Relaxed point defects in Hg3CdSe4 (Pmn21)

Each is one defect in a periodic cell, named by the atoms that it adds and removes. Nearby atoms may have rearranged, and its site needn't be the most stable one. Unless it was free, the lattice is the bulk crystal's, which may come from another functional.

One interstitial Hg atom (Cd6Hg19Se24, charge +2), loosely relaxed in r2SCAN+rVV10:
49
Lattice="0 7.5079 -7.0987 8.6683 0 -7.0987 -8.6683 -7.5079 -7.0987" pbc="T T T"
Cd -0.069 -1.372 -17.664
Hg 2.552 2.703 -17.562
Se 0.342 1.152 -16.867
Se -2.176 -2.535 -16.65
Hg -0.925 -5.628 -15.118
Hg 6.085 4.979 -14.433
Hg 1.975 -2.244 -14.255
Hg 0.075 1.155 -14.209
Cd 4.349 1.139 -14.141
Cd -4.187 1.268 -14.132
Hg -2.406 -2.503 -13.945
Se -4.582 -1.223 -13.312
Se 2.228 2.406 -13.255
Se -2.031 2.48 -13.295
Se -0.161 -1.287 -13.169
Hg -7.641 0.571 -13.244
Se -2.235 -5.045 -13.1
Hg 6.358 2.763 -10.98
Hg -4.443 -1.11 -10.683
Hg 4.267 -1.095 -10.688
Hg -1.931 2.575 -10.655
Hg 2.316 2.544 -10.611
Hg 4.454 6.294 -10.567
Hg -6.056 -4.956 -10.534
Cd 0.016 -1.182 -10.529
Hg -1.707 -4.895 -10.249
Se -2.22 -2.402 -9.794
Se 2.204 5.074 -9.767
Se -4.013 -6.238 -9.669
Se -6.503 -2.496 -9.743
Se -4.096 1.276 -9.674
Se 0.143 1.304 -9.685
Se 4.486 1.328 -9.676
Se 2.177 -2.376 -9.632
Hg -2.211 -2.561 -7.15
Hg 2.072 4.718 -7.194
Hg 0.063 1.096 -7.052
Hg 2.058 -2.611 -6.978
Cd 4.303 1.205 -7.041
Se -2.148 2.51 -6.419
Se -4.395 -1.353 -6.206
Se -6.273 -4.85 -6.091
Se -0.082 -1.338 -6.118
Se 4.213 -1.256 -6.104
Se 2.187 2.386 -6.074
Se -0.149 5.925 -6.126
Cd 0.034 -1.216 -3.465
Se 0.107 1.405 -3.098
Se -2.194 -2.41 -2.778

One interstitial Hg atom (Cd6Hg19Se24), relaxed in r2SCAN+rVV10:
49
Lattice="0 7.5079 -7.0987 8.6683 0 -7.0987 -8.6683 -7.5079 -7.0987" pbc="T T T"
Cd 0.022 -1.235 -17.707
Hg 2.228 2.523 -17.716
Se -2.205 -2.454 -16.974
Se 0.029 1.26 -16.867
Hg -2.35 -2.719 -14.356
Hg 0.006 -6.358 -14.242
Hg -0.015 1.106 -14.22
Cd 4.289 1.136 -14.172
Cd -4.351 1.151 -14.166
Hg 2.17 -2.599 -14.147
Hg 6.467 4.953 -14.127
Se -0.203 -1.47 -13.426
Se 2.144 2.607 -13.42
Se -2.182 -5.145 -13.322
Se -4.39 -1.346 -13.317
Se -2.165 2.351 -13.278
Hg 2.182 -0.032 -12.066
Hg -2.114 -4.99 -10.693
Cd -0.087 -1.254 -10.725
Hg -4.327 -1.212 -10.674
Hg 2.177 2.673 -10.68
Hg 4.301 6.368 -10.72
Hg -6.417 -4.928 -10.635
Hg 4.543 -1.189 -10.611
Hg -2.121 2.5 -10.63
Hg 6.555 2.529 -10.649
Se 2.183 -2.456 -9.881
Se -2.165 -2.506 -9.787
Se -4.295 -6.21 -9.704
Se -6.493 -2.451 -9.717
Se -4.307 1.258 -9.715
Se 0.016 1.255 -9.721
Se 4.358 1.343 -9.709
Se -2.082 4.997 -9.707
Se 2.179 5.088 -9.698
Hg 2.152 -2.471 -7.291
Hg -2.001 -2.695 -7.144
Hg -0.114 1.149 -7.09
Cd 4.283 1.222 -7.081
Hg 2.095 4.874 -7.032
Se -4.151 -1.429 -6.283
Se -6.502 -5.11 -6.187
Se 0.029 -1.314 -6.156
Se 4.304 -1.263 -6.248
Se -2.25 2.435 -6.201
Se 2.105 2.387 -6.177
Se -0.022 6.195 -6.153
Cd 0.032 -1.212 -3.529
Se 0.048 1.282 -2.679

One interstitial Hg atom (Cd6Hg19Se24, charge +1, atomic moments summing to 0.7 μB), relaxed in r2SCAN+rVV10:
49
Lattice="0 7.5079 -7.0987 8.6683 0 -7.0987 -8.6683 -7.5079 -7.0987" pbc="T T T"
Cd 0.013 -1.224 -17.723
Hg 2.235 2.541 -17.733
Se -2.181 -2.453 -16.93
Se 0.031 1.276 -16.898
Hg -2.32 -2.684 -14.318
Hg -0.1 1.155 -14.282
Hg -0.016 -6.375 -14.249
Hg 2.16 -2.691 -14.242
Cd -4.373 1.156 -14.192
Cd 4.346 1.174 -14.219
Hg 6.496 4.937 -14.132
Se -0.108 -1.402 -13.355
Se 2.143 2.51 -13.39
Se -2.177 -5.119 -13.332
Se -4.366 -1.329 -13.321
Se -2.211 2.377 -13.271
Hg 2.174 -0.055 -12.071
Hg -2.13 -4.996 -10.702
Hg -6.424 -4.949 -10.653
Hg -4.354 -1.179 -10.689
Hg 6.566 2.539 -10.652
Hg 2.216 2.701 -10.651
Hg 4.324 6.355 -10.695
Cd -0.136 -1.296 -10.638
Hg 4.53 -1.211 -10.576
Hg -2.093 2.503 -10.626
Se -6.504 -2.458 -9.765
Se -2.24 -2.517 -9.754
Se 2.163 -2.449 -9.832
Se 0.055 1.24 -9.762
Se -4.3 -6.213 -9.719
Se -4.298 1.282 -9.741
Se 4.36 1.326 -9.727
Se -2.081 4.992 -9.71
Se 2.177 5.107 -9.697
Hg 2.141 -2.454 -7.212
Hg -2.031 -2.692 -7.13
Hg -0.064 1.161 -7.121
Cd 4.305 1.191 -7.088
Hg 2.121 4.87 -7.03
Se -4.252 -1.377 -6.256
Se -6.521 -5.129 -6.184
Se -0.007 -1.312 -6.16
Se 4.319 -1.3 -6.231
Se -2.2 2.424 -6.204
Se 2.136 2.379 -6.197
Se -0.005 6.187 -6.163
Cd 0.026 -1.203 -3.527
Se 0.044 1.284 -2.68

One interstitial Hg atom (Cd6Hg19Se24, charge +2), relaxed in HSE06:
49
Lattice="0 7.5079 -7.0987 8.6683 0 -7.0987 -8.6683 -7.5079 -7.0987" pbc="T T T"
Cd -0.066 -1.381 -17.66
Hg 2.537 2.695 -17.569
Se 0.32 1.158 -16.853
Se -2.183 -2.538 -16.67
Hg -0.932 -5.623 -15.118
Hg 6.095 4.982 -14.428
Hg 1.995 -2.246 -14.241
Hg 0.082 1.173 -14.194
Cd 4.356 1.157 -14.16
Cd -4.168 1.268 -14.141
Hg -2.4 -2.499 -13.952
Se -4.56 -1.22 -13.301
Se 2.233 2.421 -13.258
Se -2.026 2.492 -13.292
Se -0.15 -1.281 -13.19
Hg -7.611 0.59 -13.226
Se -2.258 -5.022 -13.125
Hg 6.36 2.75 -10.974
Hg -4.436 -1.135 -10.673
Hg 4.27 -1.11 -10.682
Hg 2.298 2.533 -10.613
Hg -1.942 2.562 -10.65
Hg 4.438 6.287 -10.564
Hg -6.085 -4.957 -10.528
Cd 0.019 -1.195 -10.544
Hg -1.728 -4.911 -10.251
Se -2.196 5.081 -9.87
Se -2.205 -2.421 -9.778
Se 2.197 5.056 -9.761
Se -4.04 -6.242 -9.681
Se -6.498 -2.498 -9.725
Se -4.114 1.266 -9.695
Se 0.133 1.291 -9.689
Se 4.47 1.319 -9.695
Se 2.182 -2.391 -9.635
Hg 2.083 4.729 -7.185
Hg -2.213 -2.548 -7.138
Hg 0.064 1.114 -7.052
Cd 4.285 1.208 -7.056
Hg 2.064 -2.597 -6.975
Se -2.147 2.522 -6.405
Se -4.392 -1.329 -6.205
Se -6.244 -4.865 -6.082
Se -0.073 -1.321 -6.131
Se 4.224 -1.253 -6.108
Se 2.185 2.398 -6.076
Se -0.117 5.936 -6.115
Cd 0.03 -1.224 -3.475
Se 0.099 1.398 -3.091

One interstitial Hg atom (Cd6Hg19Se24, charge +1, atomic moments summing to 0.7 μB), relaxed in HSE06:
49
Lattice="0 7.5079 -7.0987 8.6683 0 -7.0987 -8.6683 -7.5079 -7.0987" pbc="T T T"
Cd 0.009 -1.23 -17.725
Hg 2.226 2.547 -17.729
Se -2.184 -2.469 -16.918
Se 0.029 1.273 -16.892
Hg -2.305 -2.669 -14.304
Hg -0.101 1.164 -14.28
Hg -0.011 -6.362 -14.242
Hg 2.168 -2.683 -14.244
Cd -4.368 1.165 -14.198
Cd 4.354 1.188 -14.23
Hg 6.495 4.939 -14.129
Se -0.078 -1.38 -13.356
Se 2.144 2.492 -13.38
Se -2.178 -5.106 -13.334
Se -4.36 -1.324 -13.316
Se -2.201 2.393 -13.272
Hg 2.172 -0.057 -12.07
Hg -6.438 -4.96 -10.658
Hg -2.134 -5.003 -10.698
Hg -4.354 -1.193 -10.681
Hg 2.211 2.693 -10.652
Hg 4.324 6.338 -10.69
Cd -0.142 -1.312 -10.64
Hg 4.532 -1.236 -10.574
Hg -2.092 2.49 -10.62
Hg 6.554 2.527 -10.646
Se -6.505 -2.471 -9.766
Se 2.166 -2.442 -9.822
Se 0.058 1.229 -9.767
Se -4.305 1.276 -9.754
Se 4.351 1.301 -9.75
Se -4.309 -6.222 -9.732
Se -2.236 -2.528 -9.746
Se -2.083 4.984 -9.709
Se 2.175 5.089 -9.706
Hg 2.151 -2.457 -7.198
Hg -2.05 -2.675 -7.119
Hg -0.058 1.176 -7.123
Cd 4.31 1.199 -7.106
Hg 2.127 4.883 -7.03
Se -6.515 -5.114 -6.185
Se -4.277 -1.352 -6.243
Se -0.005 -1.306 -6.178
Se 4.323 -1.29 -6.23
Se -2.191 2.432 -6.202
Se 2.142 2.394 -6.204
Se -0.007 6.193 -6.171
Cd 0.026 -1.208 -3.537
Se 0.034 1.28 -2.674

One interstitial Hg atom (Cd6Hg19Se24), relaxed in HSE06:
49
Lattice="0 7.5079 -7.0987 8.6683 0 -7.0987 -8.6683 -7.5079 -7.0987" pbc="T T T"
Cd 0.018 -1.244 -17.706
Hg 2.216 2.522 -17.714
Se -2.209 -2.471 -16.961
Se 0.027 1.254 -16.866
Hg -2.329 -2.698 -14.341
Hg 0.012 -6.343 -14.234
Hg -0.015 1.117 -14.22
Cd 4.299 1.15 -14.185
Cd -4.346 1.161 -14.173
Hg 2.179 -2.592 -14.147
Hg 6.468 4.958 -14.125
Se -0.169 -1.447 -13.428
Se 2.144 2.589 -13.412
Se -2.182 -5.128 -13.329
Se -4.38 -1.341 -13.312
Se -2.157 2.368 -13.275
Hg 2.183 -0.032 -12.062
Hg -2.117 -5 -10.693
Cd -0.095 -1.271 -10.727
Hg -4.326 -1.229 -10.667
Hg 2.172 2.665 -10.682
Hg 4.3 6.351 -10.714
Hg -6.43 -4.937 -10.635
Hg 4.541 -1.215 -10.611
Hg -2.121 2.49 -10.624
Hg 6.542 2.515 -10.64
Se 2.184 -2.454 -9.875
Se -2.165 -2.522 -9.777
Se -4.302 -6.219 -9.718
Se -6.493 -2.464 -9.719
Se -4.314 1.25 -9.733
Se 0.018 1.245 -9.729
Se 4.349 1.316 -9.728
Se -2.085 4.992 -9.708
Se 2.176 5.072 -9.704
Hg 2.161 -2.471 -7.279
Hg -2.021 -2.682 -7.132
Hg -0.111 1.166 -7.096
Cd 4.287 1.231 -7.099
Hg 2.101 4.889 -7.029
Se -4.175 -1.406 -6.272
Se -6.496 -5.097 -6.186
Se 0.028 -1.305 -6.176
Se 4.308 -1.253 -6.246
Se -2.237 2.447 -6.195
Se 2.111 2.403 -6.181
Se -0.023 6.203 -6.159
Cd 0.033 -1.217 -3.539
Se 0.037 1.278 -2.672

One interstitial Cd atom (Cd7Hg18Se24, charge +2), relaxed in r2SCAN+rVV10:
49
Lattice="0 7.5079 -7.0987 8.6683 0 -7.0987 -8.6683 -7.5079 -7.0987" pbc="T T T"
Cd -0.32 -1.362 -17.655
Hg 2.444 2.869 -17.735
Se 0.224 1.204 -16.983
Se -2.446 -2.506 -16.803
Hg -0.204 -6.249 -14.321
Hg 2.083 -2.312 -14.261
Hg 0.011 1.205 -14.321
Hg 6.268 4.824 -14.283
Hg -2.133 -2.606 -14.202
Cd 4.342 1.175 -14.202
Cd -4.303 1.257 -14.228
Se 2.177 2.415 -13.363
Se -2.282 -5.05 -13.274
Se -4.497 -1.257 -13.306
Se -0.095 -1.254 -13.26
Se -2.132 2.423 -13.341
Cd -6.633 0.027 -12.043
Hg 4.303 -1.117 -10.657
Hg 2.257 2.525 -10.727
Hg -2.041 2.61 -10.697
Hg 4.148 6.45 -10.664
Hg -1.95 -5.042 -10.65
Hg -6.351 -4.868 -10.636
Hg -4.202 -1.225 -10.59
Cd -0.068 -1.152 -10.618
Hg 6.593 2.534 -10.649
Se -6.596 -2.367 -9.809
Se -4.256 1.316 -9.763
Se 0.052 1.324 -9.771
Se 2.081 5.034 -9.825
Se -2.207 5.088 -9.781
Se -4.236 -6.139 -9.742
Se -2.142 -2.534 -9.748
Se 2.115 -2.299 -9.675
Se 4.38 1.338 -9.734
Hg -0.044 1.147 -7.15
Hg 2.033 4.778 -7.238
Hg -2.19 -2.584 -7.084
Cd 4.239 1.211 -7.118
Hg 2.12 -2.565 -6.997
Se -6.53 -5.044 -6.226
Se -4.359 -1.317 -6.21
Se -0.054 -1.302 -6.174
Se 4.298 -1.252 -6.197
Se -2.176 2.427 -6.196
Se 2.106 2.411 -6.164
Se -0.05 6.233 -6.162
Cd -0.047 -1.169 -3.541
Se 0.102 1.327 -2.706

One interstitial Cd atom (Cd7Hg18Se24, charge +2), relaxed in HSE06:
49
Lattice="0 7.5079 -7.0987 8.6683 0 -7.0987 -8.6683 -7.5079 -7.0987" pbc="T T T"
Cd -0.317 -1.373 -17.661
Hg 2.429 2.859 -17.742
Se 0.205 1.196 -16.973
Se -2.422 -2.513 -16.798
Hg -0.202 -6.242 -14.321
Hg 2.095 -2.311 -14.254
Hg 0.015 1.216 -14.307
Hg 6.269 4.832 -14.277
Hg -2.137 -2.603 -14.2
Cd 4.346 1.189 -14.218
Cd -4.302 1.27 -14.237
Se 2.182 2.431 -13.364
Se -2.268 -5.044 -13.28
Se -0.092 -1.254 -13.278
Se -4.507 -1.234 -13.29
Se -2.13 2.434 -13.341
Cd -6.636 0.03 -12.043
Hg 4.304 -1.13 -10.658
Hg 2.241 2.519 -10.727
Hg -2.055 2.594 -10.69
Hg 4.154 6.426 -10.657
Hg -1.959 -5.05 -10.648
Hg -6.365 -4.866 -10.633
Hg -4.191 -1.248 -10.583
Cd -0.054 -1.162 -10.629
Hg 6.58 2.528 -10.648
Se -4.251 -6.154 -9.754
Se -6.59 -2.367 -9.802
Se -4.273 1.302 -9.782
Se 0.043 1.315 -9.767
Se 2.079 5.028 -9.818
Se -2.211 5.074 -9.777
Se -2.131 -2.539 -9.742
Se 2.128 -2.32 -9.682
Se 4.368 1.326 -9.747
Hg 2.043 4.794 -7.23
Hg -2.189 -2.578 -7.076
Hg -0.04 1.161 -7.144
Cd 4.244 1.219 -7.128
Hg 2.125 -2.554 -6.996
Se -6.526 -5.053 -6.219
Se -4.355 -1.302 -6.213
Se -0.05 -1.293 -6.18
Se 4.295 -1.247 -6.195
Se -2.176 2.437 -6.198
Se 2.115 2.427 -6.171
Se -0.032 6.252 -6.165
Cd -0.051 -1.172 -3.541
Se 0.085 1.33 -2.698

One interstitial Cd atom (Cd7Hg18Se24, charge +1, atomic moments summing to 0.6 μB), relaxed in HSE06:
49
Lattice="0 7.5079 -7.0987 8.6683 0 -7.0987 -8.6683 -7.5079 -7.0987" pbc="T T T"
Cd -0.226 -1.287 -17.704
Hg 2.222 2.716 -17.712
Se 0.034 1.261 -16.886
Se -2.314 -2.502 -16.837
Hg -0.15 -6.281 -14.295
Hg 2.126 -2.492 -14.29
Cd -4.314 1.24 -14.253
Hg 6.374 4.888 -14.293
Hg -2.099 -2.605 -14.199
Hg -0.063 1.206 -14.235
Cd 4.292 1.242 -14.193
Se -2.242 -5.063 -13.281
Se -4.338 -1.285 -13.323
Se -0.025 -1.272 -13.291
Se 2.125 2.439 -13.304
Se -2.198 2.474 -13.308
Cd -6.525 -0.043 -12.041
Cd -0.006 -1.168 -10.656
Hg 4.287 -1.146 -10.706
Hg 6.516 2.538 -10.7
Hg -2.102 2.594 -10.654
Hg 2.225 2.581 -10.658
Hg 4.264 6.365 -10.703
Hg -2.114 -4.969 -10.633
Hg -6.459 -4.886 -10.633
Hg -4.142 -1.195 -10.558
Se -4.331 -6.184 -9.77
Se -6.54 -2.368 -9.841
Se 0.025 1.314 -9.782
Se -2.205 5.094 -9.814
Se 2.128 5.075 -9.775
Se -2.099 -2.487 -9.701
Se 2.142 -2.38 -9.712
Se -4.304 1.348 -9.743
Se 4.343 1.31 -9.743
Hg -0.037 1.184 -7.157
Hg 2.139 4.849 -7.162
Cd 4.269 1.207 -7.113
Hg 2.118 -2.58 -7.035
Hg -2.192 -2.518 -7.012
Se -6.541 -5.045 -6.238
Se -4.376 -1.256 -6.241
Se -0.015 -1.27 -6.178
Se 4.298 -1.279 -6.233
Se -2.188 2.447 -6.234
Se 2.125 2.431 -6.188
Se -0.069 6.2 -6.222
Cd -0.021 -1.181 -3.537
Se 0.015 1.322 -2.702

One interstitial Cd atom (Cd7Hg18Se24), relaxed in HSE06:
49
Lattice="0 7.5079 -7.0987 8.6683 0 -7.0987 -8.6683 -7.5079 -7.0987" pbc="T T T"
Cd -0.17 -1.231 -17.782
Hg 2.218 2.664 -17.731
Se -2.237 -2.484 -16.875
Se -0.008 1.294 -16.854
Hg 2.141 -2.526 -14.331
Hg 6.357 4.867 -14.32
Hg -0.093 -6.313 -14.244
Hg -2.068 -2.606 -14.213
Cd -4.342 1.2 -14.23
Hg -0.108 1.197 -14.224
Cd 4.276 1.282 -14.171
Se -4.243 -1.341 -13.359
Se -2.211 -5.081 -13.282
Se 0.008 -1.265 -13.287
Se 2.096 2.447 -13.28
Se -2.236 2.489 -13.302
Cd -6.507 -0.038 -12.062
Cd -0.004 -1.177 -10.661
Hg 4.246 -1.142 -10.727
Hg 6.538 2.554 -10.695
Hg 4.291 6.327 -10.697
Hg -6.47 -4.905 -10.608
Hg -2.143 -4.948 -10.627
Hg -4.179 -1.176 -10.582
Hg -2.101 2.589 -10.646
Hg 2.242 2.599 -10.634
Se -6.537 -2.385 -9.861
Se -4.336 -6.209 -9.762
Se 0.038 1.312 -9.78
Se -2.119 -2.461 -9.705
Se 2.133 -2.413 -9.716
Se 4.356 1.312 -9.733
Se -4.281 1.369 -9.706
Se 2.135 5.082 -9.741
Hg -0.015 1.193 -7.151
Cd 4.281 1.207 -7.097
Hg 2.142 4.923 -7.086
Hg 2.096 -2.579 -7.031
Hg -2.223 -2.502 -7.014
Se -6.532 -4.986 -6.261
Se -4.384 -1.214 -6.251
Se -0.16 6.14 -6.293
Se -0.03 -1.266 -6.172
Se 4.272 -1.29 -6.236
Se -2.184 2.428 -6.225
Se 2.139 2.444 -6.183
Cd -0.026 -1.196 -3.525
Se -2.236 -2.414 -2.755
Se 0.009 1.3 -2.679

Hg in place of one Cd atom (Cd5Hg19Se24, charge +2), loosely relaxed in r2SCAN+rVV10:
48
Lattice="0 7.5079 -7.0987 8.6683 0 -7.0987 -8.6683 -7.5079 -7.0987" pbc="T T T"
Cd 0.037 -1.528 -17.739
Hg 2.087 2.627 -17.653
Se 0.081 1.014 -17
Se -2.25 -2.441 -16.838
Hg -0.047 1.248 -14.419
Hg -0.006 -6.328 -14.178
Hg -2.248 -2.762 -14.203
Hg 2.194 -2.728 -14.172
Cd -4.37 1.128 -14.208
Cd 4.327 1.236 -14.223
Hg 6.473 4.934 -14.106
Se -0.014 -1.354 -13.569
Se -2.191 2.397 -13.373
Se -2.228 -5.183 -13.271
Se -4.315 -1.33 -13.265
Se 2.122 2.351 -13.309
Hg 0.066 -0.351 -11.285
Hg 4.813 -0.881 -11.033
Hg -6.425 -5.02 -10.774
Hg -4.777 -0.741 -10.771
Hg -2.018 2.714 -10.794
Hg 4.342 6.457 -10.754
Hg 2.204 2.728 -10.7
Hg -2.001 -5.064 -10.623
Hg 6.499 2.579 -10.591
Se 4.276 1.298 -9.762
Se -4.259 -6.129 -9.731
Se -1.244 -2.609 -9.729
Se -6.366 -2.533 -9.745
Se -4.286 1.56 -9.748
Se -2.219 5.099 -9.689
Se 2.25 5.14 -9.703
Se 1.171 -2.546 -9.633
Se 0.026 1.501 -9.595
Hg -2.028 -2.604 -7.145
Cd 4.3 1.086 -7.123
Hg 2.154 4.938 -7.061
Hg 1.966 -2.622 -6.979
Hg -0.052 1.1 -6.893
Se -4.263 -1.327 -6.441
Se 4.217 -1.395 -6.28
Se 2.177 2.41 -6.287
Se -2.204 2.434 -6.165
Se -0.015 6.172 -6.178
Se -6.483 -5.14 -6.122
Se -0.057 -1.312 -5.923
Cd 0.023 -1.17 -3.267
Se 0.04 1.378 -2.62

Hg in place of one Cd atom (Cd11Hg37Se48), relaxed in r2SCAN+rVV10:
96
Lattice="8.6683 7.5079 -7.0987 -8.6683 7.5079 -7.0987 0 15.0158 7.0987" pbc="T T T"
Hg -0.017 21.306 -10.651
Cd -0.009 13.75 -10.642
Se -2.17 12.531 -9.759
Se 2.172 12.535 -9.763
Se 0.03 16.245 -9.783
Se 0.037 23.797 -9.77
Hg -0.025 8.705 -7.135
Cd -4.348 8.762 -7.104
Cd 4.323 8.76 -7.104
Hg -6.501 12.46 -7.1
Hg -2.186 12.479 -7.088
Hg 2.17 12.468 -7.095
Hg 6.476 12.469 -7.089
Hg -0.033 16.215 -7.131
Cd -4.348 16.262 -7.102
Cd 4.319 16.265 -7.101
Hg -2.181 19.985 -7.098
Hg 2.165 19.976 -7.1
Hg -0.027 23.724 -7.112
Se -6.518 9.975 -6.217
Se -2.177 9.984 -6.214
Se 2.152 9.978 -6.223
Se 6.491 9.979 -6.207
Se -0.007 13.737 -6.197
Se -4.35 13.774 -6.227
Se 4.323 13.777 -6.224
Se -2.182 17.493 -6.209
Se 2.149 17.486 -6.221
Se -0.006 21.246 -6.2
Se -2.182 25.004 -6.206
Se 2.156 25 -6.222
Se -0.004 28.754 -6.19
Hg -4.336 6.292 -3.582
Hg 4.328 6.294 -3.582
Hg -6.477 10.044 -3.551
Hg 2.188 10.05 -3.56
Cd -0.006 13.747 -3.551
Hg -4.34 13.807 -3.57
Hg 4.334 13.812 -3.568
Hg -6.471 17.573 -3.566
Hg 2.183 17.559 -3.556
Hg -4.329 21.32 -3.582
Cd -0.006 21.257 -3.551
Hg 4.338 21.323 -3.58
Hg 2.184 25.068 -3.558
Cd -0.008 6.241 -3.547
Hg -2.133 10.031 -3.545
Hg 6.532 10.026 -3.538
Hg -2.132 17.541 -3.539
Hg 6.528 17.552 -3.545
Hg -2.135 25.051 -3.535
Se -2.168 5.018 -2.662
Se 2.171 5.022 -2.669
Se 0.032 8.736 -2.692
Se -6.497 12.529 -2.666
Se -2.167 12.525 -2.662
Se 2.173 12.534 -2.664
Se 6.497 12.523 -2.663
Se 0.032 16.241 -2.687
Se -2.165 20.037 -2.663
Se 2.177 20.047 -2.671
Se 6.501 20.044 -2.656
Se -6.489 20.056 -2.666
Se 0.031 23.751 -2.69
Se -4.309 8.77 -2.646
Se 4.351 8.773 -2.646
Se -4.314 16.288 -2.65
Se 4.356 16.291 -2.649
Se -4.315 23.797 -2.648
Se 4.353 23.799 -2.648
Hg -0.026 1.196 -0.035
Hg -0.031 8.706 -0.037
Hg -2.177 12.477 0.007
Hg 2.168 12.47 0.003
Hg -0.028 16.214 -0.035
Cd -4.345 16.266 -0.006
Cd 4.323 16.269 -0.007
Hg -6.499 19.982 0
Hg -2.178 19.985 0.007
Hg 2.168 19.979 -0.004
Hg 6.49 19.987 0.012
Se -0.011 6.227 0.882
Se -2.179 9.984 0.888
Se 2.15 9.978 0.872
Se -0.004 13.74 0.907
Se -4.342 13.776 0.865
Se 4.327 13.78 0.864
Se -2.178 17.493 0.887
Se 2.151 17.488 0.871
Se -0.004 21.247 0.904
Se -4.34 21.287 0.863
Se 4.324 21.286 0.864
Hg 2.186 17.553 3.533
Cd -0.006 13.752 3.553
Hg -2.132 17.54 3.557
Se 0.031 16.245 4.412

Hg in place of one Cd atom (Cd5Hg19Se24, charge +2), loosely relaxed in HSE06:
48
Lattice="0 7.5079 -7.0987 8.6683 0 -7.0987 -8.6683 -7.5079 -7.0987" pbc="T T T"
Cd 0.035 -1.505 -17.739
Hg 2.081 2.615 -17.662
Se 0.075 1.047 -16.982
Se -2.233 -2.461 -16.833
Hg -0.043 1.255 -14.421
Hg 0.002 -6.315 -14.171
Hg -2.247 -2.741 -14.196
Hg 2.201 -2.709 -14.17
Cd -4.36 1.148 -14.21
Cd 4.324 1.251 -14.226
Hg 6.474 4.929 -14.107
Se -0.003 -1.339 -13.563
Se -2.169 2.414 -13.374
Se -2.218 -5.163 -13.283
Se -4.318 -1.309 -13.267
Se 2.115 2.37 -13.314
Hg 0.055 -0.38 -11.275
Hg 4.816 -0.892 -11.032
Hg -6.43 -5.026 -10.763
Hg -4.784 -0.761 -10.762
Hg -2.034 2.711 -10.787
Hg 2.202 2.724 -10.7
Hg 4.346 6.43 -10.741
Hg -2.006 -5.076 -10.629
Hg 6.493 2.566 -10.589
Se 4.278 1.29 -9.777
Se -4.309 1.539 -9.752
Se -4.256 -6.148 -9.738
Se -1.216 -2.659 -9.691
Se -6.385 -2.534 -9.74
Se -2.216 5.094 -9.698
Se 2.236 5.13 -9.705
Se 1.159 -2.594 -9.608
Se 0.02 1.481 -9.64
Hg -2.034 -2.596 -7.136
Cd 4.303 1.1 -7.134
Hg 2.162 4.945 -7.056
Hg 1.975 -2.61 -6.963
Hg -0.05 1.109 -6.909
Se -4.259 -1.313 -6.438
Se 4.225 -1.38 -6.272
Se 2.172 2.413 -6.275
Se -2.201 2.434 -6.162
Se -0.016 6.172 -6.187
Se -6.481 -5.115 -6.133
Se -0.057 -1.302 -5.955
Cd 0.017 -1.175 -3.291
Se 0.035 1.369 -2.614

Cd in place of one Hg atom (Cd7Hg17Se24, charge +2), relaxed in r2SCAN+rVV10:
48
Lattice="0 7.5079 -7.0987 8.6683 0 -7.0987 -8.6683 -7.5079 -7.0987" pbc="T T T"
Cd -0.115 -1.057 -17.713
Hg 2.237 2.601 -17.722
Se -2.18 -2.488 -16.859
Se 0.172 1.305 -16.647
Cd 0.423 -6.044 -14.574
Hg 2.217 -2.477 -14.415
Hg -2.264 -1.911 -14.323
Hg 6.151 4.945 -14.253
Cd 4.466 1.264 -14.187
Cd -4.31 1.205 -14.148
Hg 0.058 1.077 -13.964
Se -2.126 2.429 -13.32
Se 2.24 2.39 -13.303
Se 0.019 -1.456 -13.223
Se -4.498 -1.276 -13.199
Se 7.906 6.928 -13.193
Se -1.913 -5.939 -13.113
Hg 4.429 6.359 -10.767
Hg -6.26 -4.864 -10.706
Hg 4.341 -1.178 -10.727
Hg 2.242 2.546 -10.674
Hg 6.497 2.474 -10.672
Hg -2.086 2.595 -10.686
Cd -0.036 -1.195 -10.576
Hg -4.308 -1.127 -10.478
Hg -1.995 -5.077 -10.443
Se -6.598 -2.381 -9.933
Se 2.173 5.095 -9.896
Se -2.186 -2.527 -9.819
Se 2.153 -2.409 -9.793
Se 0.045 1.306 -9.779
Se -2.194 5.073 -9.759
Se -4.278 -6.237 -9.693
Se 4.368 1.287 -9.709
Se -4.265 1.365 -9.728
Hg 2.579 4.611 -7.439
Hg 1.833 -2.737 -7.211
Hg -2.25 -2.599 -7.154
Hg 0.011 1.11 -7.159
Cd 4.335 1.005 -7.098
Se -4.357 -1.24 -6.27
Se -6.361 -4.912 -6.191
Se 4 -1.422 -6.232
Se -0.122 -1.319 -6.166
Se 2.244 2.38 -6.235
Se -2.052 2.543 -6.217
Cd -0.053 -1.21 -3.522
Se 0.129 1.336 -2.902
